Relaxed structures from a DFT study of these cases:
- an O vacancy near the interface of amorphous Al2O3 on amorphous In3GaZn2O8
- an O vacancy with added F near the interface of amorphous Al2O3 on amorphous In3GaZn2O8

They can include metastable forms and reference structures, such as a clean host or a free molecule. Learned potentials proposed many of the starting structures, and made any amorphous part.

A periodic cell (Al52Ga10In30O157Zn20, charge +2), relaxed in r2SCAN:
269
Lattice="11 0 0 0 11 0 0 0 26.1985" pbc="T T T"
O 0.346 10.089 0.214
O 7.543 9.485 0.251
In 8.247 3.527 0.396
In 2.547 3.747 0.63
O 5.55 7.159 0.625
Zn 6.939 0.242 0.826
Zn 3.604 0.338 0.778
O 9.229 5.194 1.005
Ga 5.726 5.269 1.045
In 3.479 7.456 1.101
In 9.403 9.139 1.075
O 5.981 3.2 1.158
O 1.334 7.748 1.174
O 3.848 5.218 1.415
In 0.083 6.061 1.404
Zn 0.043 2.454 1.614
O 9.181 2.243 1.713
O 3.273 9.674 1.739
O 3.288 2.041 1.918
Zn 1.338 9.729 1.957
O 1.044 3.988 2.279
O 5.827 0.111 2.44
O 9.423 7.517 2.401
O 0.848 0.81 2.551
O 8.827 10.544 2.568
Zn 8.439 5.758 2.689
In 5.317 2.128 2.78
O 6.511 5.623 2.762
O 3.949 7.254 3.177
Zn 4.082 5.171 3.402
Ga 10.309 0.133 3.474
Ga 2.319 1.551 3.462
Zn 8.848 2.743 3.524
O 0.539 6.526 3.62
O 0.211 9.463 3.618
In 4.271 9.463 3.564
O 7.146 1.97 3.935
O 9.41 4.521 3.995
Ga 10.167 7.758 4.104
In 7.237 10.704 4.131
O 4.664 3.512 4.216
O 6.124 8.934 4.246
O 3.489 0.354 4.283
In 0.607 4.445 4.306
Zn 2.291 7.123 4.251
In 6.351 6.885 4.543
O 10.036 1.519 4.613
O 2.617 5.295 4.82
O 1.738 2.57 4.894
O 8.496 7.13 4.99
O 2.917 8.703 5.212
Zn 1.162 9.508 5.33
In 6.284 2.868 5.609
O 8.792 10.176 5.572
O 6.801 4.982 5.682
O 10.808 8.126 5.899
Zn 4.26 0.479 6.034
O 6.291 0.507 5.979
In 8.91 5.033 6.015
In 3.119 3.855 6.129
O 0.045 4.82 6.311
O 5.137 6.934 6.286
In 9.127 1.049 6.45
Zn 1.144 1.565 6.505
O 4.48 2.356 6.614
O 8.13 2.958 6.724
In 8.81 8.417 6.79
O 1.255 10.631 6.847
Zn 0.34 6.559 7.024
In 3.807 8.223 7.101
Zn 5.815 5.463 7.303
O 10.616 1.777 7.624
O 9.305 6.47 7.626
O 4.258 10.276 7.627
O 2.07 2.875 7.725
O 1.718 7.719 7.881
O 7.103 8.762 7.951
In 6.366 10.77 7.981
O 4.135 4.699 8.081
Ga 0.875 9.437 8.159
O 8.268 0.579 8.36
In 3.967 2.551 8.664
In 7.725 2.789 8.784
O 10.118 9.208 8.795
O 6.792 4.819 8.927
O 5.894 1.708 8.959
In 0.384 2.998 9.068
Zn 8.569 5.673 9.204
O 4.249 7.953 9.233
O 9.459 3.935 9.602
Zn 2.237 7.456 9.832
In 6.463 8.101 9.8
O 1.732 9.628 9.806
In 3.84 10.112 9.807
O 3.133 1.114 9.943
In 4.75 5.211 10.028
In 9.268 0.106 10.073
O 5.972 10.12 10.227
Ga 10.098 8.093 10.334
O 8.439 7.245 10.413
O 10.77 1.425 10.479
O 1.789 3.688 10.498
O 0.446 6.893 10.62
Zn 1.312 0.33 10.659
O 7.956 1.77 10.842
O 4.572 3.274 10.764
Zn 5.969 1.815 10.962
O 3.104 6.18 11.148
O 5.937 6.511 11.133
Ga 2.978 2.523 11.455
O 9.864 9.586 11.511
In 9.148 3.234 11.618
In 1.26 5.268 11.797
O 3.693 9.448 11.907
O 2.108 1.024 12.242
Zn 7.774 6.552 12.198
In 4.422 7.436 12.305
Zn 5.588 10.273 12.325
O 10.843 3.774 12.514
O 7.969 4.668 12.601
O 5.44 1.111 12.65
O 6.18 8.527 12.766
O 2.897 3.244 13.25
Ga 9.962 9.019 13.289
O 8.676 7.713 13.517
In 2.522 9.51 13.636
O 0.662 8.417 13.709
Ga 1.855 1.749 13.87
O 0.918 5.574 13.929
O 3.33 7.518 13.991
Ga 6.178 1.69 14.24
O 5.886 3.585 14.228
Al 10.944 4.133 14.222
O 8.053 2.262 14.295
Al 7.627 4.138 14.274
Zn 4.064 4.156 14.451
O 1.627 0.089 14.638
In 7.09 8.655 14.605
O 9.583 10.065 14.827
O 6.541 10.691 14.765
O 0.666 2.671 14.889
Al 0.82 7.055 14.856
O 9.43 4.485 15.029
O 7.279 5.647 15.327
In 9.254 1.063 15.521
O 3.145 9.339 15.728
O 4.104 5.698 15.796
O 10.254 7.24 15.766
Al 3.664 7.592 15.828
Al 8.964 5.994 15.928
O 5.651 7.681 15.929
O 5.362 1.582 16.033
O 1.951 6.826 16.159
O 3.022 3.474 16.285
Al 9.858 8.947 16.268
Al 1.962 10.499 16.34
Al 5.796 5.855 16.378
Al 6.229 0.095 16.462
O 8.139 8.486 16.566
Al 1.209 2.616 16.703
Al 2.391 5.159 16.67
O 2.103 1.132 16.944
O 0.358 9.718 16.923
O 7.916 0.373 16.976
O 10.411 2.033 16.974
Al 4.578 2.856 17.021
O 0.625 4.337 16.97
O 5.736 4.206 17.255
O 5.538 9.801 17.407
Al 9.804 3.654 17.473
O 8.903 5.211 17.519
Al 6.607 8.264 17.493
O 3.867 7.701 17.847
O 8.056 2.925 17.852
O 6.66 6.429 17.954
Al 7.277 4.506 18.128
O 2.64 10.23 18.219
O 2.546 5.297 18.427
Al 4.123 9.35 18.353
Al 7.925 1.298 18.481
O 4.194 2.058 18.517
Al 0.86 9.638 18.686
Al 2.548 1.125 18.773
O 1.439 2.631 18.759
Al 2.714 6.953 18.955
O 6.442 0.633 19.178
O 10.221 3.552 19.24
Al 1.135 4.414 19.169
O 1.342 8.011 19.159
O 6.86 8.567 19.249
O 10.178 9.142 19.29
O 0.837 0.261 19.525
O 9.33 0.94 19.478
Al 10.889 1.883 19.531
O 0.056 5.793 19.478
Al 7.226 6.84 19.719
O 7.52 4.787 19.882
Al 10.679 7.481 19.934
Al 5.058 1.568 20.019
Al 9.445 5.09 20.015
O 8.938 6.857 20.06
O 4.538 9.364 20.143
Al 6.373 10.003 20.316
Al 9.47 10.373 20.302
O 3.336 0.893 20.45
O 3.428 6.793 20.556
O 1.857 4.332 20.919
O 5.927 6.417 20.87
O 5.924 2.858 20.984
O 7.961 10.237 21.096
O 0.468 1.94 21.257
Al 6.126 4.665 21.337
Al 4.822 7.783 21.311
O 5.56 0.381 21.408
Al 0.967 0.228 21.478
O 2.059 9.835 21.539
Al 3.784 10.472 21.516
O 0.147 7.46 21.649
O 9.832 4.675 21.683
Al 2.949 5.527 21.674
O 10.423 10.439 21.751
O 6.166 8.804 21.973
Al 1.378 3.118 22.115
O 4.367 4.597 22.217
Al 6.499 1.691 22.324
Al 1.689 8.186 22.408
Al 0.112 5.791 22.575
O 3.62 8.317 22.584
O 8.163 2.286 22.697
Al 7.545 9.587 22.685
O 7.177 4.868 22.837
O 1.893 6.338 22.827
O 2.771 2.434 23.012
Al 8.79 4.064 22.979
O 0.651 4.075 23.35
O 3.969 10.924 23.319
O 1.016 0.456 23.432
Al 10.443 10.02 23.447
Al 4.142 3.422 23.528
O 8.973 8.916 23.492
O 7.02 0.096 23.591
O 5.58 2.399 23.701
O 9.856 5.911 23.842
Al 2.648 0.887 23.897
O 0.738 8.836 23.878
O 4.986 6.451 24.065
Al 6.533 5.773 24.242
Al 4.12 7.917 24.217
Al 8.519 1.492 24.276
Al 5.398 10.805 24.373
Al 9.232 7.396 24.45
O 9.828 0.337 24.583
O 9.323 3.367 24.605
O 5.363 9.1 24.828
O 7.533 7.123 24.856
Al 0.04 3.899 24.97
O 3.995 3.398 25.308
Al 0.521 0.637 25.374
O 2.794 8.05 25.353
O 2.335 0.645 25.572
Al 5.669 2.589 25.603
O 6.566 4.609 25.578
Al 1.005 8.427 25.637
O 7.443 1.788 25.669
O 5.173 0.769 25.85
O 10.249 7.789 25.831
Al 6.523 8.215 25.84
O 0.452 2.37 25.862
O 1.004 4.986 25.979

A periodic cell (Al52Ga10In30O157Zn20, charge +2), relaxed in r2SCAN:
269
Lattice="11 0 0 0 11 0 0 0 26.1985" pbc="T T T"
O 0.362 10.131 0.208
O 7.54 9.485 0.254
In 8.255 3.532 0.368
In 2.529 3.76 0.602
O 5.554 7.151 0.603
Zn 6.925 0.238 0.836
Zn 3.587 0.365 0.78
O 9.245 5.201 0.976
Ga 5.721 5.263 1.04
In 3.487 7.468 1.098
In 9.404 9.17 1.089
O 5.976 3.207 1.155
O 1.348 7.78 1.18
O 3.841 5.224 1.407
In 0.091 6.091 1.402
Zn 0.031 2.494 1.593
O 9.171 2.262 1.711
O 3.274 9.697 1.733
O 3.282 2.066 1.916
Zn 1.339 9.761 1.955
O 1.041 4.013 2.276
O 5.817 0.124 2.449
O 9.414 7.53 2.401
O 0.838 0.844 2.541
O 8.816 10.572 2.568
O 6.516 5.632 2.75
Zn 8.44 5.765 2.659
In 5.309 2.144 2.781
O 3.955 7.267 3.173
Zn 4.059 5.176 3.391
Ga 10.305 0.165 3.465
Ga 2.309 1.579 3.457
Zn 8.835 2.764 3.519
O 0.535 6.549 3.617
O 0.199 9.49 3.609
In 4.269 9.486 3.56
O 7.137 1.986 3.937
O 9.402 4.542 3.985
Ga 10.157 7.774 4.103
In 7.229 10.72 4.137
O 4.654 3.528 4.216
Zn 2.291 7.142 4.243
O 6.119 8.947 4.243
O 3.474 0.374 4.279
In 0.598 4.464 4.299
In 6.341 6.894 4.529
O 10.025 1.542 4.612
O 2.608 5.313 4.817
O 1.728 2.591 4.893
O 8.486 7.148 4.992
O 2.912 8.722 5.204
Zn 1.154 9.526 5.32
In 6.274 2.882 5.61
O 8.78 10.194 5.577
O 6.792 4.996 5.677
O 10.8 8.146 5.894
Zn 4.244 0.495 6.032
O 6.276 0.521 5.977
In 8.899 5.054 6.006
In 3.11 3.873 6.127
O 0.033 4.838 6.304
O 5.13 6.95 6.279
In 9.12 1.067 6.449
Zn 1.136 1.58 6.501
O 4.468 2.372 6.613
O 8.122 2.974 6.723
In 8.798 8.432 6.788
O 1.253 10.645 6.841
Zn 0.331 6.577 7.017
In 3.8 8.239 7.094
Zn 5.806 5.48 7.298
O 10.611 1.782 7.627
O 9.298 6.487 7.624
O 4.247 10.29 7.625
O 2.059 2.892 7.723
O 1.71 7.734 7.874
O 7.094 8.778 7.952
In 6.355 10.785 7.978
O 4.128 4.714 8.079
Ga 0.867 9.453 8.152
O 8.257 0.595 8.357
In 3.955 2.565 8.663
In 7.713 2.803 8.782
O 10.111 9.225 8.793
O 6.783 4.834 8.923
O 5.882 1.722 8.958
In 0.376 3.009 9.067
Zn 8.562 5.685 9.199
O 4.24 7.967 9.229
O 9.45 3.947 9.599
Zn 2.231 7.469 9.825
In 6.454 8.115 9.799
O 1.722 9.643 9.801
In 3.829 10.124 9.806
O 3.123 1.127 9.945
In 4.745 5.222 10.025
In 9.261 0.117 10.067
O 5.961 10.132 10.228
Ga 10.091 8.106 10.33
O 8.432 7.257 10.41
O 10.759 1.439 10.481
O 1.783 3.698 10.497
O 0.439 6.906 10.615
Zn 1.3 0.341 10.66
O 7.946 1.78 10.839
O 4.564 3.286 10.765
Zn 5.959 1.826 10.962
O 3.097 6.192 11.143
O 5.93 6.523 11.131
Ga 2.97 2.532 11.456
O 9.859 9.598 11.51
In 9.143 3.24 11.612
In 1.252 5.28 11.79
O 3.681 9.457 11.907
O 2.096 1.034 12.244
Zn 7.769 6.558 12.192
In 4.413 7.446 12.303
Zn 5.578 10.282 12.324
O 10.839 3.777 12.506
O 7.961 4.672 12.596
O 5.432 1.12 12.651
O 6.168 8.537 12.767
O 2.893 3.248 13.253
Ga 9.955 9.028 13.287
O 8.668 7.722 13.512
In 2.513 9.516 13.637
O 0.654 8.424 13.711
Ga 1.849 1.756 13.874
O 0.911 5.581 13.923
O 3.323 7.522 13.992
Ga 6.171 1.696 14.241
O 5.88 3.591 14.229
Al 10.938 4.138 14.212
O 8.046 2.268 14.299
Al 7.622 4.144 14.27
Zn 4.059 4.162 14.451
O 1.62 0.096 14.642
In 7.082 8.659 14.604
O 9.578 10.071 14.828
O 6.537 10.696 14.765
O 0.664 2.686 14.895
Al 0.814 7.059 14.854
O 9.426 4.495 15.014
O 7.273 5.649 15.328
In 9.242 1.067 15.527
O 3.135 9.341 15.73
O 4.099 5.7 15.799
O 10.247 7.242 15.765
Al 3.658 7.594 15.829
Al 8.96 5.991 15.927
O 5.646 7.682 15.931
O 5.354 1.585 16.035
O 1.944 6.824 16.158
O 3.013 3.475 16.293
Al 9.851 8.948 16.266
Al 1.951 10.5 16.343
Al 5.792 5.856 16.38
Al 6.221 0.097 16.461
O 8.133 8.491 16.565
Al 1.201 2.618 16.71
Al 2.389 5.162 16.675
O 0.349 9.717 16.93
O 7.905 0.375 16.981
O 2.091 1.132 16.95
O 10.402 2.036 16.977
Al 4.57 2.856 17.026
O 0.619 4.337 17
O 5.73 4.206 17.26
O 5.532 9.803 17.408
Al 9.796 3.651 17.494
O 8.896 5.205 17.515
Al 6.603 8.266 17.493
O 3.861 7.704 17.846
O 8.048 2.921 17.865
O 6.658 6.429 17.956
Al 7.272 4.503 18.131
O 2.633 10.227 18.223
O 2.545 5.301 18.43
Al 4.119 9.352 18.356
Al 7.917 1.293 18.49
O 4.184 2.05 18.519
Al 0.853 9.634 18.693
Al 2.537 1.119 18.779
O 1.43 2.627 18.768
Al 2.714 6.956 18.959
O 6.437 0.625 19.19
Al 1.131 4.415 19.165
O 1.337 8.007 19.165
O 6.861 8.567 19.248
O 10.208 3.55 19.264
O 10.176 9.139 19.305
O 0.83 0.259 19.533
O 9.325 0.937 19.484
Al 10.883 1.882 19.541
O 0.049 5.787 19.497
Al 7.225 6.841 19.718
O 7.518 4.78 19.887
Al 10.677 7.478 19.948
Al 5.045 1.554 20.019
Al 9.44 5.091 20.041
O 8.934 6.856 20.069
O 4.538 9.357 20.145
Al 6.372 9.994 20.324
Al 9.468 10.372 20.314
O 3.331 0.877 20.455
O 3.434 6.795 20.556
O 1.861 4.332 20.912
O 5.928 6.412 20.866
O 5.912 2.847 20.978
O 7.959 10.235 21.107
O 0.462 1.942 21.266
Al 6.115 4.659 21.326
Al 4.827 7.778 21.314
O 5.549 0.365 21.418
Al 0.962 0.23 21.486
O 2.047 9.832 21.543
Al 3.775 10.45 21.531
O 9.801 4.7 21.726
Al 2.954 5.525 21.666
O 0.146 7.453 21.663
O 10.419 10.443 21.764
O 6.177 8.793 21.971
Al 1.389 3.117 22.112
O 4.37 4.592 22.207
Al 6.473 1.676 22.311
Al 1.69 8.188 22.415
Al 0.136 5.792 22.597
O 3.631 8.343 22.578
O 8.151 2.227 22.667
Al 7.554 9.569 22.693
O 7.171 4.839 22.827
O 1.92 6.35 22.823
Al 8.74 3.962 22.928
O 2.784 2.428 22.994
O 0.679 4.086 23.339
O 3.961 10.922 23.336
O 1.016 0.461 23.441
Al 4.146 3.42 23.52
O 8.986 8.906 23.502
Al 10.452 10.023 23.46
O 7.027 0.081 23.607
O 5.582 2.39 23.698
Al 2.647 0.9 23.903
O 0.746 8.839 23.885
O 10.009 5.931 23.961
O 5.01 6.464 24.028
Al 6.546 5.766 24.231
Al 4.13 7.92 24.21
Al 8.472 1.434 24.265
Al 5.395 10.8 24.384
Al 9.271 7.398 24.48
O 9.821 0.34 24.585
O 9.29 3.387 24.564
O 7.56 7.107 24.849
O 5.38 9.094 24.821
Al 10.987 4.021 24.941
O 3.998 3.409 25.297
Al 0.505 0.698 25.373
O 2.808 8.067 25.35
O 2.322 0.729 25.583
Al 5.665 2.594 25.604
O 6.561 4.603 25.567
Al 1.018 8.459 25.647
O 7.435 1.785 25.669
O 0.408 2.443 25.837
Al 6.541 8.204 25.831
O 5.166 0.771 25.854
O 10.257 7.836 25.866
O 1.019 5.035 25.976

A periodic cell (Al52Ga10In30O157Zn20, charge +2), relaxed in r2SCAN:
269
Lattice="11 0 0 0 11 0 0 0 26.1985" pbc="T T T"
O 0.329 10.083 0.214
O 7.533 9.486 0.256
In 8.238 3.534 0.391
In 2.555 3.779 0.626
O 5.543 7.167 0.601
Zn 6.908 0.244 0.806
Zn 3.574 0.378 0.775
O 9.226 5.202 0.998
Ga 5.731 5.285 1.033
In 3.48 7.482 1.097
In 9.395 9.136 1.076
O 5.977 3.216 1.151
O 1.33 7.751 1.163
O 3.854 5.242 1.418
In 0.089 6.058 1.403
Zn 0.051 2.484 1.609
O 9.187 2.274 1.72
O 3.272 9.702 1.732
O 3.29 2.08 1.918
Zn 1.338 9.734 1.953
O 1.042 4.033 2.278
O 5.842 0.147 2.447
O 9.445 7.526 2.418
O 0.865 0.85 2.552
O 8.856 10.552 2.58
Zn 8.457 5.766 2.689
In 5.33 2.16 2.795
O 6.526 5.657 2.751
O 3.971 7.296 3.168
Zn 4.123 5.213 3.406
Ga 10.335 0.159 3.476
Ga 2.329 1.595 3.474
Zn 8.873 2.786 3.53
O 0.574 6.569 3.642
O 0.245 9.495 3.633
In 4.3 9.51 3.551
O 7.17 2.015 3.945
O 9.447 4.561 4.012
Ga 10.198 7.794 4.122
In 7.271 10.749 4.138
O 4.698 3.554 4.226
O 6.16 8.976 4.22
O 3.52 0.406 4.272
In 0.648 4.494 4.322
Zn 2.328 7.176 4.265
In 6.404 6.934 4.532
O 10.062 1.553 4.611
O 2.66 5.347 4.829
O 1.773 2.626 4.916
O 8.535 7.182 5.028
O 2.974 8.751 5.223
Zn 1.21 9.543 5.35
In 6.317 2.903 5.634
O 8.809 10.219 5.605
O 6.841 5.023 5.666
O 10.842 8.181 5.919
Zn 4.278 0.534 6.03
O 6.313 0.554 5.975
In 8.949 5.083 6.032
In 3.169 3.937 6.165
O 0.094 4.877 6.337
O 5.256 7.045 6.314
In 9.175 1.109 6.455
Zn 1.202 1.647 6.545
O 4.489 2.402 6.628
O 8.174 3.019 6.756
In 8.845 8.467 6.837
O 1.302 10.711 6.84
Zn 0.395 6.634 7.029
In 3.909 8.311 7.123
Zn 5.886 5.529 7.291
O 4.295 10.35 7.618
O 10.664 1.822 7.664
O 9.369 6.508 7.657
O 2.097 2.994 7.784
O 1.802 7.832 7.872
In 6.41 10.808 7.973
O 4.207 4.782 8.055
O 7.229 8.837 8.129
Ga 0.964 9.556 8.193
O 8.316 0.636 8.34
In 4.004 2.599 8.693
In 7.77 2.822 8.835
O 10.203 9.278 8.816
O 5.939 1.784 8.924
O 6.867 4.856 8.913
In 0.385 3.121 9.059
Zn 8.622 5.711 9.227
O 4.401 8.122 9.301
O 9.477 3.955 9.736
Zn 2.331 7.572 9.774
In 3.901 10.196 9.847
O 3.166 1.156 9.94
O 1.772 9.746 9.861
In 9.35 0.108 10.021
In 4.917 5.26 10
In 6.609 8.313 10.066
O 6.008 10.369 10.216
Ga 10.206 8.142 10.345
O 10.8 1.484 10.531
O 8.565 7.266 10.451
O 0.587 7.003 10.649
Zn 1.467 0.546 10.703
O 4.522 3.348 10.689
O 1.476 3.793 10.713
O 8 1.687 10.84
Zn 6.013 1.467 10.877
O 3.257 6.339 10.984
O 6.103 6.482 11.194
O 9.886 9.613 11.52
Ga 2.969 2.9 11.597
In 9.354 2.987 11.669
In 1.529 5.526 11.908
O 3.674 9.56 12.016
Zn 7.956 6.35 12.135
In 4.521 7.521 12.215
O 2.214 1.376 12.347
O 6.256 8.679 12.538
O 5.321 1.274 12.656
O 8.341 4.549 12.727
Zn 5.413 10.392 12.796
O 2.889 4.214 12.922
Ga 9.887 8.97 13.255
O 10.408 2.435 13.368
O 8.645 7.62 13.474
O 0.556 8.22 13.638
In 2.357 9.341 13.593
O 0.351 5.439 13.707
Ga 1.127 1.555 13.752
O 3.4 7.404 13.894
Ga 5.951 1.996 14.192
O 5.82 3.854 14.153
Al 7.64 4.137 14.329
Zn 4.028 4.547 14.321
O 7.795 2.292 14.411
Al 10.835 3.887 14.386
In 7.049 8.495 14.519
O 1.219 10.902 14.513
O 6.301 10.449 14.662
Al 0.571 6.851 14.774
O 9.457 9.986 14.78
O 1.223 2.948 14.908
In 9.127 1.034 15.38
O 9.417 4.324 15.354
O 7.304 5.65 15.363
O 2.968 9.274 15.622
O 10.161 7.183 15.814
Al 3.592 7.544 15.767
O 5.29 1.578 15.923
O 4.088 5.715 15.894
O 1.865 6.653 15.912
O 5.607 7.653 15.882
Al 8.906 5.961 16.099
Al 1.792 10.448 16.245
Al 6.106 0.031 16.302
Al 9.764 8.919 16.253
Al 5.791 5.834 16.416
O 3.064 3.486 16.453
O 8.076 8.428 16.549
O 10.439 2.028 16.663
Al 1.345 2.615 16.691
Al 2.389 5.124 16.691
O 7.791 0.316 16.839
O 2.106 1.047 16.841
O 0.255 9.676 16.913
Al 4.58 2.821 17.023
O 0.626 4.306 17.038
O 5.76 4.154 17.242
Al 9.787 3.594 17.327
O 5.448 9.793 17.361
Al 6.546 8.274 17.461
O 8.864 5.168 17.672
O 8.056 2.829 17.771
O 3.749 7.699 17.773
O 6.599 6.438 17.948
Al 7.264 4.371 18.162
O 2.567 10.174 18.184
Al 4.062 9.328 18.339
Al 7.885 1.196 18.381
O 2.499 5.312 18.434
O 4.208 1.937 18.473
Al 2.533 1.038 18.721
O 1.432 2.545 18.698
Al 0.799 9.593 18.668
Al 2.671 6.948 18.964
O 10.207 3.474 19.148
Al 1.067 4.373 19.085
O 1.28 7.972 19.14
O 6.44 0.58 19.178
O 6.825 8.569 19.214
O 10.121 9.094 19.277
O 9.319 0.867 19.356
O 0.798 0.208 19.507
Al 10.873 1.835 19.505
O 0.006 5.753 19.456
Al 7.178 6.836 19.685
O 7.462 4.696 19.888
Al 9.397 5.034 19.929
Al 10.618 7.435 19.92
Al 5.035 1.505 20.01
O 8.88 6.807 20.034
O 4.503 9.322 20.119
Al 6.348 9.979 20.304
Al 9.437 10.344 20.277
O 3.298 0.834 20.423
O 3.404 6.781 20.546
O 5.898 6.386 20.841
O 1.821 4.293 20.867
O 5.872 2.811 20.977
O 7.935 10.23 21.087
O 0.442 1.907 21.225
Al 6.098 4.627 21.316
Al 4.802 7.749 21.309
Al 0.945 0.194 21.447
O 5.52 0.334 21.398
O 2.02 9.793 21.519
Al 3.748 10.419 21.511
O 9.795 4.64 21.62
Al 2.909 5.487 21.631
O 0.098 7.438 21.629
O 10.391 10.427 21.727
O 6.155 8.771 21.947
Al 1.345 3.096 22.078
O 4.333 4.576 22.193
Al 6.474 1.655 22.318
Al 1.649 8.155 22.389
Al 0.066 5.761 22.52
O 3.6 8.316 22.568
O 8.136 2.276 22.681
Al 7.518 9.576 22.674
O 7.145 4.851 22.818
O 1.856 6.309 22.781
Al 8.768 4.065 22.947
O 2.735 2.422 22.997
O 0.609 4.053 23.313
O 3.932 10.908 23.311
O 0.987 0.428 23.412
Al 10.425 10.021 23.429
Al 4.114 3.404 23.508
O 8.952 8.916 23.483
O 6.98 0.086 23.569
O 5.55 2.378 23.691
O 9.81 5.893 23.791
Al 2.612 0.874 23.879
O 0.708 8.815 23.862
O 4.974 6.457 24.029
Al 6.517 5.772 24.218
Al 4.107 7.92 24.202
Al 8.519 1.519 24.269
Al 9.222 7.388 24.427
Al 5.365 10.811 24.363
O 9.807 0.336 24.573
O 9.301 3.361 24.584
O 7.52 7.122 24.835
O 5.351 9.103 24.814
Al 0.027 3.885 24.947
O 3.982 3.407 25.292
O 2.782 8.05 25.34
Al 0.492 0.631 25.373
O 2.307 0.648 25.559
Al 5.657 2.599 25.591
O 6.555 4.614 25.561
Al 0.988 8.419 25.624
O 7.43 1.793 25.66
O 5.153 0.775 25.846
O 10.234 7.775 25.819
Al 6.519 8.221 25.82
O 0.416 2.362 25.852
O 0.991 4.976 25.956
